Relaxed structures from a DFT study of vanadium (V, which isn't a vacancy) on Fe's site in Fe (Im-3m)

They can include metastable forms and reference structures, such as a clean host or a free molecule. Learned potentials proposed many of the starting structures, and made any amorphous part.

A periodic cell (Fe127V, net moment 281.8 μB), relaxed in RPBE:
128
Lattice="0 11.4422 0 11.4422 0 0 0 0 -11.4422" pbc="T T T"
Fe 5.721 5.721 -11.441
Fe 1.436 1.436 -10.017
Fe 4.29 1.43 -10.012
Fe 7.152 1.43 -10.012
Fe 10.007 1.436 -10.017
Fe 1.43 4.29 -10.012
Fe 4.293 4.293 -10.012
Fe 7.15 4.293 -10.012
Fe 10.012 4.29 -10.012
Fe 4.293 7.15 -10.012
Fe 7.15 7.15 -10.012
Fe 1.43 7.152 -10.012
Fe 10.012 7.152 -10.012
Fe 1.436 10.007 -10.017
Fe 4.29 10.012 -10.012
Fe 7.152 10.012 -10.012
Fe 10.007 10.007 -10.017
V 0 0 -8.582
Fe 2.866 0 -8.582
Fe 5.721 0 -8.582
Fe 8.576 0 -8.582
Fe 0 2.866 -8.582
Fe 2.862 2.862 -8.582
Fe 5.721 2.861 -8.582
Fe 8.58 2.862 -8.582
Fe 0 5.721 -8.582
Fe 2.861 5.721 -8.582
Fe 5.721 5.721 -8.582
Fe 8.581 5.721 -8.582
Fe 0 8.576 -8.582
Fe 2.862 8.58 -8.582
Fe 5.721 8.581 -8.582
Fe 8.58 8.58 -8.582
Fe 4.29 1.43 -7.151
Fe 7.152 1.43 -7.151
Fe 1.43 4.29 -7.151
Fe 4.293 4.293 -7.151
Fe 7.15 4.293 -7.151
Fe 10.012 4.29 -7.151
Fe 4.293 7.15 -7.151
Fe 7.15 7.15 -7.151
Fe 1.43 7.152 -7.151
Fe 10.012 7.152 -7.151
Fe 4.29 10.012 -7.151
Fe 7.152 10.012 -7.151
Fe 1.436 1.436 -7.146
Fe 10.007 1.436 -7.146
Fe 1.436 10.007 -7.146
Fe 10.007 10.007 -7.146
Fe 0 0 -5.716
Fe 2.862 0 -5.72
Fe 5.721 0 -5.721
Fe 8.58 0 -5.72
Fe 0 2.862 -5.72
Fe 2.867 2.867 -5.715
Fe 5.721 2.862 -5.72
Fe 8.575 2.867 -5.715
Fe 0 5.721 -5.721
Fe 2.862 5.721 -5.72
Fe 5.721 5.721 -5.723
Fe 8.58 5.721 -5.72
Fe 0 8.58 -5.72
Fe 2.867 8.575 -5.715
Fe 5.721 8.58 -5.72
Fe 8.575 8.575 -5.715
Fe 1.43 1.43 -4.292
Fe 4.293 1.431 -4.289
Fe 7.15 1.431 -4.289
Fe 10.012 1.43 -4.292
Fe 1.431 4.293 -4.289
Fe 4.296 4.296 -4.285
Fe 7.146 4.296 -4.285
Fe 10.012 4.293 -4.289
Fe 1.431 7.15 -4.289
Fe 4.296 7.146 -4.285
Fe 7.146 7.146 -4.285
Fe 10.012 7.15 -4.289
Fe 1.43 10.012 -4.292
Fe 4.293 10.012 -4.289
Fe 7.15 10.012 -4.289
Fe 10.012 10.012 -4.292
Fe 0 0 -2.861
Fe 2.861 0 -2.861
Fe 5.721 0 -2.861
Fe 8.581 0 -2.861
Fe 0 2.861 -2.861
Fe 2.862 2.862 -2.861
Fe 5.721 2.859 -2.861
Fe 8.58 2.862 -2.861
Fe 0 5.721 -2.861
Fe 2.859 5.721 -2.861
Fe 5.721 5.721 -2.861
Fe 8.583 5.721 -2.861
Fe 0 8.581 -2.861
Fe 2.862 8.58 -2.861
Fe 5.721 8.583 -2.861
Fe 8.58 8.58 -2.861
Fe 1.43 1.43 -1.429
Fe 4.293 1.431 -1.432
Fe 7.15 1.431 -1.432
Fe 10.012 1.43 -1.429
Fe 1.431 4.293 -1.432
Fe 4.296 4.296 -1.436
Fe 7.146 4.296 -1.436
Fe 10.012 4.293 -1.432
Fe 1.431 7.15 -1.432
Fe 4.296 7.146 -1.436
Fe 7.146 7.146 -1.436
Fe 10.012 7.15 -1.432
Fe 1.43 10.012 -1.429
Fe 4.293 10.012 -1.432
Fe 7.15 10.012 -1.432
Fe 10.012 10.012 -1.429
Fe 0 0 -0.006
Fe 2.862 0 -0.001
Fe 5.721 0 -0.001
Fe 8.58 0 -0.001
Fe 0 2.862 -0.001
Fe 2.867 2.867 -0.006
Fe 5.721 2.862 -0.001
Fe 8.575 2.867 -0.006
Fe 0 5.721 -0.001
Fe 2.862 5.721 -0.001
Fe 8.58 5.721 -0.001
Fe 0 8.58 -0.001
Fe 2.867 8.575 -0.006
Fe 5.721 8.58 -0.001
Fe 8.575 8.575 -0.006

A periodic cell (Fe127V, net moment 265 μB), relaxed in PBEsol:
128
Lattice="0 11.1466 0 11.1466 0 0 0 0 -11.1466" pbc="T T T"
Fe 1.398 1.398 -9.758
Fe 4.179 1.394 -9.754
Fe 6.968 1.394 -9.754
Fe 9.748 1.398 -9.758
Fe 1.394 4.179 -9.754
Fe 4.182 4.182 -9.754
Fe 6.965 4.182 -9.754
Fe 9.753 4.179 -9.754
Fe 1.394 6.968 -9.754
Fe 4.182 6.965 -9.754
Fe 6.965 6.965 -9.754
Fe 9.753 6.968 -9.754
Fe 1.398 9.748 -9.758
Fe 9.748 9.748 -9.758
Fe 4.179 9.753 -9.754
Fe 6.968 9.753 -9.754
V 0 0 -8.36
Fe 2.792 0 -8.36
Fe 5.573 0 -8.36
Fe 8.354 0 -8.36
Fe 0 2.792 -8.36
Fe 2.788 2.788 -8.36
Fe 5.573 2.787 -8.36
Fe 8.358 2.788 -8.36
Fe 0 5.573 -8.36
Fe 2.787 5.573 -8.36
Fe 5.573 5.573 -8.36
Fe 8.359 5.573 -8.36
Fe 0 8.354 -8.36
Fe 2.788 8.358 -8.36
Fe 5.573 8.359 -8.36
Fe 8.358 8.358 -8.36
Fe 1.398 1.398 -6.962
Fe 4.179 1.394 -6.966
Fe 6.968 1.394 -6.966
Fe 9.748 1.398 -6.962
Fe 1.394 4.179 -6.966
Fe 4.182 4.182 -6.966
Fe 6.965 4.182 -6.966
Fe 9.753 4.179 -6.966
Fe 1.394 6.968 -6.966
Fe 4.182 6.965 -6.966
Fe 6.965 6.965 -6.966
Fe 9.753 6.968 -6.966
Fe 1.398 9.748 -6.962
Fe 9.748 9.748 -6.962
Fe 4.179 9.753 -6.966
Fe 6.968 9.753 -6.966
Fe 0 0 -5.568
Fe 2.788 0 -5.572
Fe 5.573 0 -5.573
Fe 8.358 0 -5.572
Fe 0 2.788 -5.572
Fe 2.793 2.793 -5.567
Fe 5.573 2.788 -5.572
Fe 8.354 2.793 -5.567
Fe 0 5.573 -5.573
Fe 2.788 5.573 -5.572
Fe 5.573 5.573 -5.574
Fe 8.359 5.573 -5.572
Fe 0 8.358 -5.572
Fe 2.793 8.354 -5.567
Fe 5.573 8.359 -5.572
Fe 8.354 8.354 -5.567
Fe 1.394 1.394 -4.181
Fe 4.182 1.394 -4.178
Fe 6.965 1.394 -4.178
Fe 9.753 1.394 -4.181
Fe 1.394 4.182 -4.178
Fe 4.185 4.185 -4.175
Fe 6.962 4.185 -4.175
Fe 9.752 4.182 -4.178
Fe 1.394 6.965 -4.178
Fe 4.185 6.962 -4.175
Fe 6.962 6.962 -4.175
Fe 9.752 6.965 -4.178
Fe 1.394 9.753 -4.181
Fe 4.182 9.752 -4.178
Fe 6.965 9.752 -4.178
Fe 9.753 9.753 -4.181
Fe 0 0 -2.787
Fe 2.787 0 -2.787
Fe 5.573 0 -2.787
Fe 8.359 0 -2.787
Fe 0 2.787 -2.787
Fe 2.788 2.788 -2.787
Fe 5.573 2.786 -2.787
Fe 8.359 2.788 -2.787
Fe 0 5.573 -2.787
Fe 2.786 5.573 -2.787
Fe 5.573 5.573 -2.787
Fe 8.361 5.573 -2.787
Fe 0 8.359 -2.787
Fe 2.788 8.359 -2.787
Fe 5.573 8.361 -2.787
Fe 8.359 8.359 -2.787
Fe 1.394 1.394 -1.392
Fe 4.182 1.394 -1.395
Fe 6.965 1.394 -1.395
Fe 9.753 1.394 -1.392
Fe 1.394 4.182 -1.395
Fe 4.185 4.185 -1.398
Fe 6.962 4.185 -1.398
Fe 9.752 4.182 -1.395
Fe 1.394 6.965 -1.395
Fe 4.185 6.962 -1.398
Fe 6.962 6.962 -1.398
Fe 9.752 6.965 -1.395
Fe 1.394 9.753 -1.392
Fe 4.182 9.752 -1.395
Fe 6.965 9.752 -1.395
Fe 9.753 9.753 -1.392
Fe 0 0 -0.006
Fe 2.788 0 -0.002
Fe 5.573 0 0
Fe 8.358 0 -0.002
Fe 0 2.788 -0.002
Fe 2.793 2.793 -0.006
Fe 5.573 2.788 -0.001
Fe 8.354 2.793 -0.006
Fe 0 5.573 0
Fe 2.788 5.573 -0.001
Fe 5.573 5.573 0.001
Fe 8.359 5.573 -0.001
Fe 0 8.358 -0.002
Fe 2.793 8.354 -0.006
Fe 5.573 8.359 -0.001
Fe 8.354 8.354 -0.006
